Relaxed structures: P63/mmc Ti(0001) on P63/mmc MgMoN2(0001)

2 cells of Ti(0001) on 2 of MgMoN2(0001), with [11-20] along [11-20]; the film is strained by −0.8% and −0.8% in the plane and +0.6% along its normal. The learned potential PET-MAD placed the film on the substrate, for up to three pairs of terminations. DFT then relaxed up to 6 Å on each side of the interface, with the rest of the substrate held and the rest of the film rigid, and the same atoms of each slab alone.

The interface (Mg10Mo10N20Ti10), relaxed in r2SCAN+rVV10:
50
Lattice="2.9063 0 0 0 5.0339 0 0 0 51.2" pbc="T T F"
Mg 0.004 0.036 6.889
N 0.002 1.663 8.129
N 1.456 4.212 8.062
Mo 0 3.339 9.303
Mo 1.454 0.851 9.371
N 1.454 4.181 10.609
N 0.001 1.691 10.651
Mg 1.454 2.523 11.948
Mg 0.001 5.031 11.944
N 1.453 0.839 13.288
N 0 3.356 13.288
Mo 0 1.678 14.58
Mo 1.453 4.195 14.58
N 1.453 0.839 15.873
N 0 3.356 15.873
Mg 0 0 17.206
Mg 1.453 2.517 17.206
N 0 1.678 18.54
N 1.453 4.195 18.54
Mo 1.453 0.839 19.832
Mo 0 3.356 19.832
N 0 1.678 21.125
N 1.453 4.195 21.125
Mg 0 0 22.459
Mg 1.453 2.517 22.459
N 1.453 0.839 23.792
N 0 3.356 23.792
Mo 0 1.678 25.085
Mo 1.453 4.195 25.085
N 1.453 0.839 26.377
N 0 3.356 26.377
Mg 0 0.008 27.731
Mg 1.453 2.516 27.739
N 1.453 4.211 29.032
N 0 1.674 29.062
Mo 0 3.378 30.323
Mo 1.453 0.831 30.369
N 1.453 4.174 31.538
N 0 1.699 31.589
Mg 1.453 2.522 32.81
Ti 1.456 4.614 35.209
Ti 0.001 2.218 35.461
Ti 2.902 0.462 37.494
Ti 1.447 3.051 37.616
Ti 2.901 2.174 39.909
Ti 1.448 4.691 39.909
Ti 2.897 0.495 42.278
Ti 1.444 3.012 42.278
Ti 2.895 2.175 44.46
Ti 1.442 4.692 44.46

The strained slab of P63/mmc Ti(0001) alone (Ti10), relaxed in r2SCAN+rVV10:
10
Lattice="2.9063 0 0 0 5.0339 0 0 0 22.4" pbc="T T F"
Ti 0.001 2.206 6.672
Ti 1.455 4.72 6.673
Ti 0.003 0.519 8.833
Ti 1.456 3.035 8.834
Ti 0.003 2.182 11.201
Ti 1.456 4.699 11.201
Ti 2.905 0.504 13.569
Ti 1.452 3.021 13.569
Ti 2.904 2.184 15.752
Ti 1.45 4.701 15.752
